Relaxed crystal structures

NbMoSn2 (I4/mmm), relaxed in r2SCAN:
{"group": "I4/mmm", "cell": {"a": 3.429, "c": 27.812}, "sites": [["Nb", "4e", 0, 0, 0.1106], ["Mo", "4e", 0, 0, 0.3363], ["Sn", "4e", 0, 0, 0.2159], ["Sn", "4e", 0, 0, 0.4482]]}

NbMoSn2 (Cmmm), relaxed in r2SCAN:
{"group": "Cmmm", "cell": {"a": 5.691, "b": 9.838, "c": 9.526}, "sites": [["Sn", "2a", 0, 0, 0], ["Mo", "2b", 0.5, 0, 0], ["Nb", "4e", 0.25, 0.25, 0], ["Sn", "2d", 0, 0, 0.5], ["Nb", "2c", 0.5, 0, 0.5], ["Mo", "4f", 0.25, 0.25, 0.5], ["Sn", "8n", 0, 0.3325, 0.2516]]}

NbMoSn2 (Pmma), relaxed in r2SCAN:
{"group": "Pmma", "cell": {"a": 4.575, "b": 4.58, "c": 97.249}, "sites": [["Sn", "2e", 0.25, 0, 0.0086], ["Sn", "2f", 0.25, 0.5, 0.0256], ["Sn", "2f", 0.75, 0.5, 0.0428], ["Sn", "2e", 0.75, 0, 0.0598], ["Sn", "2e", 0.25, 0, 0.0769], ["Sn", "2f", 0.25, 0.5, 0.094], ["Sn", "2f", 0.75, 0.5, 0.1111], ["Sn", "2e", 0.75, 0, 0.1282], ["Sn", "2e", 0.25, 0, 0.1453], ["Sn", "2f", 0.25, 0.5, 0.1624], ["Sn", "2f", 0.75, 0.5, 0.1796], ["Sn", "2e", 0.75, 0, 0.1967], ["Sn", "2e", 0.25, 0, 0.2138], ["Sn", "2f", 0.25, 0.5, 0.2309], ["Sn", "2f", 0.75, 0.5, 0.248], ["Sn", "2e", 0.75, 0, 0.2651], ["Sn", "2e", 0.25, 0, 0.2824], ["Sn", "2f", 0.25, 0.5, 0.3005], ["Sn", "2f", 0.75, 0.5, 0.3225], ["Sn", "2e", 0.25, 0, 0.3264], ["Nb", "2f", 0.25, 0.5, 0.3451], ["Nb", "2e", 0.75, 0, 0.344], ["Mo", "2e", 0.25, 0, 0.3601], ["Mo", "2f", 0.75, 0.5, 0.3602], ["Nb", "2f", 0.25, 0.5, 0.3766], ["Nb", "2e", 0.75, 0, 0.3768], ["Mo", "2e", 0.25, 0, 0.3932], ["Mo", "2f", 0.75, 0.5, 0.3932], ["Nb", "2f", 0.25, 0.5, 0.4096], ["Nb", "2e", 0.75, 0, 0.4097], ["Mo", "2e", 0.25, 0, 0.4261], ["Mo", "2f", 0.75, 0.5, 0.4261], ["Nb", "2f", 0.25, 0.5, 0.4426], ["Nb", "2e", 0.75, 0, 0.4426], ["Mo", "2e", 0.25, 0, 0.4592], ["Mo", "2f", 0.75, 0.5, 0.4592], ["Nb", "2f", 0.25, 0.5, 0.4753], ["Nb", "2e", 0.75, 0, 0.4753], ["Mo", "2e", 0.25, 0, 0.4923], ["Mo", "2f", 0.75, 0.5, 0.4923]]}

NbMoSn4 (P6222), no spin, relaxed in r2SCAN:
{"group": "P6_222", "cell": {"a": 5.627, "c": 14.196}, "sites": [["Nb", "3b", 0, 0, 0.5], ["Mo", "3d", 0.5, 0, 0.5], ["Sn", "6f", 0.5, 0, 0.1052], ["Sn", "6i", 0.172, 0.344, 0]]}

NbSn2 (P6222), no spin, relaxed in r2SCAN:
{"group": "P6_222", "cell": {"a": 5.705, "c": 14.374}, "sites": [["Nb", "3b", 0, 0, 0.5], ["Nb", "3d", 0.5, 0, 0.5], ["Sn", "6f", 0.5, 0, 0.1099], ["Sn", "6i", 0.171, 0.342, 0]]}

NbMoSn2 (P-3m1), relaxed in r2SCAN:
{"group": "P-3m1", "cell": {"a": 4.61, "c": 111.176}, "sites": [["Sn", "2c", 0, 0, 0.0128], ["Sn", "2d", "1/3", "2/3", 0.0214], ["Sn", "2d", "1/3", "2/3", 0.047], ["Sn", "2d", "2/3", "1/3", 0.0556], ["Sn", "2d", "2/3", "1/3", 0.0812], ["Sn", "2c", 0, 0, 0.0898], ["Sn", "2c", 0, 0, 0.1154], ["Sn", "2d", "1/3", "2/3", 0.124], ["Sn", "2d", "1/3", "2/3", 0.1496], ["Sn", "2d", "2/3", "1/3", 0.1582], ["Sn", "2d", "2/3", "1/3", 0.1838], ["Sn", "2c", 0, 0, 0.1924], ["Sn", "2c", 0, 0, 0.218], ["Sn", "2d", "1/3", "2/3", 0.2266], ["Sn", "2d", "1/3", "2/3", 0.2523], ["Sn", "2c", 0, 0, 0.2609], ["Sn", "2c", 0, 0, 0.2865], ["Sn", "2d", "2/3", "1/3", 0.2949], ["Sn", "2d", "2/3", "1/3", 0.3205], ["Sn", "2d", "1/3", "2/3", 0.3315], ["Nb", "2c", 0, 0, 0.3395], ["Nb", "2d", "2/3", "1/3", 0.3474], ["Mo", "2d", "1/3", "2/3", 0.3567], ["Mo", "2c", 0, 0, 0.3637], ["Nb", "2d", "2/3", "1/3", 0.3726], ["Mo", "2d", "1/3", "2/3", 0.3804], ["Nb", "2c", 0, 0, 0.3888], ["Mo", "2d", "2/3", "1/3", 0.397], ["Nb", "2d", "1/3", "2/3", 0.4053], ["Mo", "2c", 0, 0, 0.4135], ["Nb", "2d", "2/3", "1/3", 0.4218], ["Mo", "2d", "1/3", "2/3", 0.43], ["Nb", "2c", 0, 0, 0.4382], ["Mo", "2d", "2/3", "1/3", 0.4465], ["Nb", "2d", "1/3", "2/3", 0.4548], ["Mo", "2c", 0, 0, 0.463], ["Nb", "2d", "2/3", "1/3", 0.4712], ["Mo", "2d", "1/3", "2/3", 0.4798], ["Nb", "2c", 0, 0, 0.4874], ["Mo", "2d", "2/3", "1/3", 0.4964]]}

NbMoSn2 (Pmma), relaxed in r2SCAN:
{"group": "Pmma", "cell": {"a": 4.598, "b": 4.588, "c": 94.347}, "sites": [["Sn", "2e", 0.25, 0, 0.0088], ["Sn", "2f", 0.25, 0.5, 0.0264], ["Sn", "2f", 0.75, 0.5, 0.0439], ["Sn", "2e", 0.75, 0, 0.0615], ["Sn", "2e", 0.25, 0, 0.0791], ["Sn", "2f", 0.25, 0.5, 0.0967], ["Sn", "2f", 0.75, 0.5, 0.1142], ["Sn", "2e", 0.75, 0, 0.1318], ["Sn", "2e", 0.25, 0, 0.1493], ["Sn", "2f", 0.25, 0.5, 0.167], ["Sn", "2f", 0.75, 0.5, 0.1845], ["Sn", "2e", 0.75, 0, 0.2021], ["Sn", "2e", 0.25, 0, 0.2197], ["Sn", "2f", 0.25, 0.5, 0.2373], ["Sn", "2f", 0.75, 0.5, 0.2551], ["Sn", "2e", 0.75, 0, 0.2739], ["Sn", "2e", 0.25, 0, 0.2965], ["Sn", "2f", 0.75, 0.5, 0.3001], ["Nb", "2f", 0.25, 0.5, 0.3188], ["Nb", "2e", 0.75, 0, 0.32], ["Mo", "2e", 0.25, 0, 0.3357], ["Mo", "2f", 0.75, 0.5, 0.3355], ["Nb", "2f", 0.25, 0.5, 0.3518], ["Nb", "2e", 0.75, 0, 0.3517], ["Sn", "2e", 0.25, 0, 0.3705], ["Mo", "2f", 0.75, 0.5, 0.371], ["Nb", "2f", 0.25, 0.5, 0.3889], ["Nb", "2e", 0.75, 0, 0.3887], ["Mo", "2e", 0.25, 0, 0.4056], ["Mo", "2f", 0.75, 0.5, 0.4058], ["Mo", "2f", 0.25, 0.5, 0.4219], ["Mo", "2e", 0.75, 0, 0.4217], ["Nb", "2e", 0.25, 0, 0.4384], ["Nb", "2f", 0.75, 0.5, 0.4386], ["Sn", "2f", 0.25, 0.5, 0.4569], ["Mo", "2e", 0.75, 0, 0.4568], ["Nb", "2e", 0.25, 0, 0.4752], ["Nb", "2f", 0.75, 0.5, 0.4754], ["Mo", "2f", 0.25, 0.5, 0.4918], ["Mo", "2e", 0.75, 0, 0.492]]}

NbMoSn2 (Pmm2), relaxed in r2SCAN:
{"group": "Pmm2", "cell": {"a": 5.175, "b": 5.172, "c": 56.225}, "sites": [["Sn", "1a", 0, 0, 0], ["Nb", "2h", 0.5, 0.2542, -0.0009], ["Sn", "1d", 0.5, 0.5, 0.0463], ["Nb", "2e", 0.248, 0, 0.0464], ["Sn", "1a", 0, 0, 0.0931], ["Nb", "2h", 0.5, 0.2504, 0.0932], ["Sn", "1d", 0.5, 0.5, 0.1389], ["Mo", "2e", 0.2483, 0, 0.139], ["Sn", "1a", 0, 0, 0.1847], ["Nb", "2h", 0.5, 0.2496, 0.1847], ["Sn", "1d", 0.5, 0.5, 0.2305], ["Mo", "2e", 0.2475, 0, 0.2305], ["Sn", "1a", 0, 0, 0.2762], ["Nb", "2h", 0.5, 0.2496, 0.2763], ["Sn", "1d", 0.5, 0.5, 0.322], ["Mo", "2e", 0.2475, 0, 0.322], ["Sn", "1a", 0, 0, 0.3678], ["Nb", "2h", 0.5, 0.2495, 0.3678], ["Sn", "1d", 0.5, 0.5, 0.4135], ["Mo", "2e", 0.2481, 0, 0.4134], ["Sn", "1a", 0, 0, 0.4592], ["Nb", "2h", 0.5, 0.2507, 0.4593], ["Sn", "1d", 0.5, 0.5, 0.5053], ["Nb", "2e", 0.2422, 0, 0.5057], ["Nb", "1b", 0, 0.5, 0.0228], ["Mo", "1b", 0, 0.5, 0.0697], ["Mo", "1b", 0, 0.5, 0.1166], ["Mo", "1b", 0, 0.5, 0.1617], ["Mo", "1b", 0, 0.5, 0.2079], ["Mo", "1b", 0, 0.5, 0.2532], ["Mo", "1b", 0, 0.5, 0.2994], ["Mo", "1b", 0, 0.5, 0.3447], ["Mo", "1b", 0, 0.5, 0.3909], ["Mo", "1b", 0, 0.5, 0.4364], ["Mo", "1b", 0, 0.5, 0.4833], ["Nb", "1b", 0, 0.5, 0.5321], ["Sn", "1a", 0, 0, 0.5545], ["Sn", "1d", 0.5, 0.5, 0.5571], ["Sn", "1b", 0, 0.5, 0.5873], ["Sn", "1c", 0.5, 0, 0.5956], ["Sn", "1a", 0, 0, 0.6283], ["Sn", "1d", 0.5, 0.5, 0.6278], ["Sn", "1b", 0, 0.5, 0.6604], ["Sn", "1c", 0.5, 0, 0.6701], ["Sn", "1a", 0, 0, 0.7024], ["Sn", "1d", 0.5, 0.5, 0.7018], ["Sn", "1b", 0, 0.5, 0.7365], ["Sn", "1c", 0.5, 0, 0.7397], ["Sn", "1a", 0, 0, 0.7737], ["Sn", "1d", 0.5, 0.5, 0.7742], ["Sn", "1b", 0, 0.5, 0.813], ["Sn", "1c", 0.5, 0, 0.8074], ["Sn", "1a", 0, 0, 0.8461], ["Sn", "1d", 0.5, 0.5, 0.8464], ["Sn", "1b", 0, 0.5, 0.8905], ["Sn", "1c", 0.5, 0, 0.8774], ["Sn", "1a", 0, 0, 0.9217], ["Sn", "1d", 0.5, 0.5, 0.921], ["Sn", "1b", 0, 0.5, 0.9695], ["Sn", "1c", 0.5, 0, 0.9507]]}

NbMoSn2 (P21), relaxed in r2SCAN:
{"group": "P2_1", "cell": {"a": 5.365, "b": 5.372, "c": 5.362, "beta": 89.81}, "sites": [["Nb", "2a", 0.1355, 0.137, 0.8965], ["Mo", "2a", 0.3528, 0.8588, 0.3805], ["Sn", "2a", 0.8408, 0.8454, 0.5902], ["Sn", "2a", 0.6506, 0.1517, 0.1056]]}

NbMoSn2 (P-1), relaxed in r2SCAN:
{"group": "P-1", "cell": {"a": 5.631, "b": 5.62, "c": 59.153, "alpha": 90.76, "beta": 89.25, "gamma": 63.71}, "sites": [["Nb", "2i", 0.2497, 0.5003, 0.001], ["Sn", "2i", 0.2466, 0.0034, 0.0136], ["Sn", "2i", 0.5696, 0.3393, 0.0406], ["Sn", "2i", 0.9104, 0.6809, 0.0406], ["Sn", "2i", 0.2332, 0.017, 0.0676], ["Nb", "2i", 0.7301, 0.0201, 0.0802], ["Nb", "2i", 0.7296, 0.5206, 0.0823], ["Sn", "2i", 0.2266, 0.5237, 0.0946], ["Sn", "2i", 0.5488, 0.8599, 0.1218], ["Sn", "2i", 0.8909, 0.201, 0.1218], ["Sn", "2i", 0.213, 0.5373, 0.1491], ["Nb", "2i", 0.21, 0.0404, 0.1614], ["Nb", "2i", 0.7095, 0.0409, 0.1635], ["Sn", "2i", 0.7064, 0.544, 0.1758], ["Sn", "2i", 0.0282, 0.881, 0.2031], ["Sn", "2i", 0.3711, 0.2208, 0.2031], ["Sn", "2i", 0.6929, 0.5577, 0.2304], ["Nb", "2i", 0.1893, 0.0613, 0.2447], ["Nb", "2i", 0.1899, 0.5607, 0.2425], ["Sn", "2i", 0.6861, 0.0646, 0.258], ["Sn", "2i", 0.0065, 0.4046, 0.2843], ["Sn", "2i", 0.3524, 0.7379, 0.2843], ["Sn", "2i", 0.6732, 0.0775, 0.3099], ["Nb", "2i", 0.1691, 0.5816, 0.326], ["Nb", "2i", 0.6693, 0.5812, 0.3246], ["Sn", "2i", 0.1667, 0.084, 0.3358], ["Sn", "2i", 0.4912, 0.4097, 0.3658], ["Sn", "2i", 0.8269, 0.7739, 0.3658], ["Sn", "2i", 0.1504, 0.1006, 0.4013], ["Mo", "2i", 0.6494, 0.1013, 0.4058], ["Mo", "2i", 0.1492, 0.6018, 0.4067], ["Nb", "2i", 0.6493, 0.6024, 0.4066], ["Mo", "2i", 0.891, 0.3584, 0.4444], ["Mo", "2i", 0.386, 0.3577, 0.4437], ["Mo", "2i", 0.8925, 0.8643, 0.444], ["Mo", "2i", 0.3877, 0.8631, 0.4444], ["Mo", "2i", 0.1313, 0.1218, 0.4817], ["Mo", "2i", 0.6298, 0.1202, 0.4813], ["Mo", "2i", 0.1295, 0.6201, 0.4813], ["Mo", "2i", 0.6284, 0.619, 0.4812]]}

NbMoSn2 (C2/m), relaxed in r2SCAN:
{"group": "C2/m", "cell": {"a": 9.934, "b": 5.618, "c": 11.961, "beta": 96.5}, "sites": [["Nb", "4g", 0, 0.252, 0], ["Sn", "4i", 0.259, 0, 0.0662], ["Sn", "4i", 0.6194, 0, 0.2029], ["Sn", "4i", 0.9395, 0, 0.2036], ["Sn", "4i", 0.3046, 0, 0.3689], ["Nb", "4i", 0.8059, 0, 0.4085], ["Mo", "8j", 0.0558, 0.2456, 0.4047]]}

NbMoSn2 (P2/c), relaxed in r2SCAN:
{"group": "P2/c", "cell": {"a": 5.657, "b": 23.654, "c": 5.611, "beta": 116.4}, "sites": [["Nb", "2e", 0, 0.0027, 0.25], ["Nb", "2e", 0, 0.7943, 0.25], ["Nb", "2f", 0.5, 0.5933, 0.25], ["Nb", "2f", 0.5, 0.7983, 0.25], ["Mo", "2e", 0, 0.5929, 0.25], ["Mo", "2f", 0.5, 0.4053, 0.25], ["Mo", "4g", 0.2453, 0.498, 0.9999], ["Sn", "2e", 0, 0.2295, 0.25], ["Sn", "2e", 0, 0.3942, 0.25], ["Sn", "2f", 0.5, 0.0352, 0.25], ["Sn", "2f", 0.5, 0.1661, 0.25], ["Sn", "4g", 0.1736, 0.1014, 0.584], ["Sn", "4g", 0.3342, 0.305, 0.9317]]}

NbMoSn2 (P2/c), relaxed in r2SCAN:
{"group": "P2/c", "cell": {"a": 4.57, "b": 97.369, "c": 4.587, "beta": 90.24}, "sites": [["Nb", "4g", 0.2484, 0.1553, 0.4956], ["Nb", "4g", 0.25, 0.0246, 0.5], ["Nb", "4g", 0.2499, 0.0574, 0.5001], ["Nb", "4g", 0.2501, 0.0903, 0.5], ["Nb", "4g", 0.25, 0.1232, 0.4996], ["Mo", "4g", 0.2501, 0.0077, 0], ["Mo", "4g", 0.25, 0.0408, 0], ["Mo", "4g", 0.2499, 0.0738, 0], ["Mo", "4g", 0.25, 0.1067, 0.0001], ["Mo", "4g", 0.2507, 0.1397, 0], ["Sn", "2e", 0, 0.2178, 0.25], ["Sn", "2e", 0, 0.2865, 0.25], ["Sn", "2e", 0, 0.3548, 0.25], ["Sn", "2e", 0, 0.4232, 0.25], ["Sn", "2e", 0, 0.4915, 0.25], ["Sn", "2e", 0, 0.5598, 0.25], ["Sn", "2e", 0, 0.6281, 0.25], ["Sn", "2e", 0, 0.6965, 0.25], ["Sn", "2e", 0, 0.7649, 0.25], ["Sn", "2f", 0.5, 0.2001, 0.25], ["Sn", "2f", 0.5, 0.2693, 0.25], ["Sn", "2f", 0.5, 0.3377, 0.25], ["Sn", "2f", 0.5, 0.406, 0.25], ["Sn", "2f", 0.5, 0.4744, 0.25], ["Sn", "2f", 0.5, 0.5427, 0.25], ["Sn", "2f", 0.5, 0.611, 0.25], ["Sn", "2f", 0.5, 0.6793, 0.25], ["Sn", "2f", 0.5, 0.7477, 0.25], ["Sn", "4g", 0.2577, 0.1749, 0.993]]}

NbMoSn2 (Cmmm), relaxed in r2SCAN:
{"group": "Cmmm", "cell": {"a": 4.562, "b": 196.111, "c": 4.577}, "sites": [["Sn", "4i", 0.5, 0.2457, 0], ["Sn", "4j", 0.5, 0.2373, 0.5], ["Sn", "4j", 0, 0.2288, 0.5], ["Sn", "4i", 0, 0.2203, 0], ["Sn", "4i", 0.5, 0.2118, 0], ["Sn", "4j", 0.5, 0.2033, 0.5], ["Sn", "4j", 0, 0.1948, 0.5], ["Sn", "4i", 0, 0.1863, 0], ["Sn", "4i", 0.5, 0.1778, 0], ["Sn", "4j", 0.5, 0.1693, 0.5], ["Sn", "4j", 0, 0.1608, 0.5], ["Sn", "4i", 0, 0.1524, 0], ["Sn", "4i", 0.5, 0.1438, 0], ["Sn", "4j", 0.5, 0.1353, 0.5], ["Sn", "4j", 0, 0.1268, 0.5], ["Sn", "4i", 0, 0.1183, 0], ["Sn", "4i", 0.5, 0.1098, 0], ["Sn", "4j", 0.5, 0.1013, 0.5], ["Sn", "4j", 0, 0.0923, 0.5], ["Sn", "4i", 0, 0.0824, 0], ["Nb", "4j", 0.5, 0.0815, 0.5], ["Mo", "4i", 0.5, 0.0737, 0], ["Mo", "4j", 0, 0.0736, 0.5], ["Nb", "4i", 0, 0.0654, 0], ["Nb", "4j", 0.5, 0.0654, 0.5], ["Mo", "4i", 0.5, 0.0574, 0], ["Mo", "4j", 0, 0.0573, 0.5], ["Nb", "4i", 0, 0.0491, 0], ["Nb", "4j", 0.5, 0.0491, 0.5], ["Mo", "4i", 0.5, 0.0409, 0], ["Mo", "4j", 0, 0.0409, 0.5], ["Nb", "4i", 0, 0.0327, 0], ["Nb", "4j", 0.5, 0.0327, 0.5], ["Mo", "4i", 0.5, 0.0245, 0], ["Mo", "4j", 0, 0.0245, 0.5], ["Nb", "4i", 0, 0.0163, 0], ["Nb", "4j", 0.5, 0.0164, 0.5], ["Mo", "4i", 0.5, 0.0082, 0], ["Mo", "4j", 0, 0.0082, 0.5], ["Nb", "2a", 0, 0, 0], ["Nb", "2c", 0.5, 0, 0.5]]}

NbMoSn2 (R-3m), relaxed in r2SCAN:
{"group": "R-3m", "cell": {"a": 14.166, "c": 17.72}, "sites": [["Nb", "3a", 0, 0, 0], ["Nb", "18h", 0.1156, 0.8844, 0.7043], ["Nb", "18h", 0.116, 0.884, 0.2038], ["Mo", "3b", 0, 0, 0.5], ["Mo", "18h", 0.0707, 0.9293, 0.3761], ["Mo", "18h", 0.072, 0.928, 0.8762], ["Sn", "6c", 0, 0, 0.249], ["Sn", "18f", 0.393, 0, 0], ["Sn", "18g", 0.3923, 0, 0.5], ["Sn", "18h", 0.1138, 0.8862, 0.5353], ["Sn", "18h", 0.1147, 0.8853, 0.0351]]}
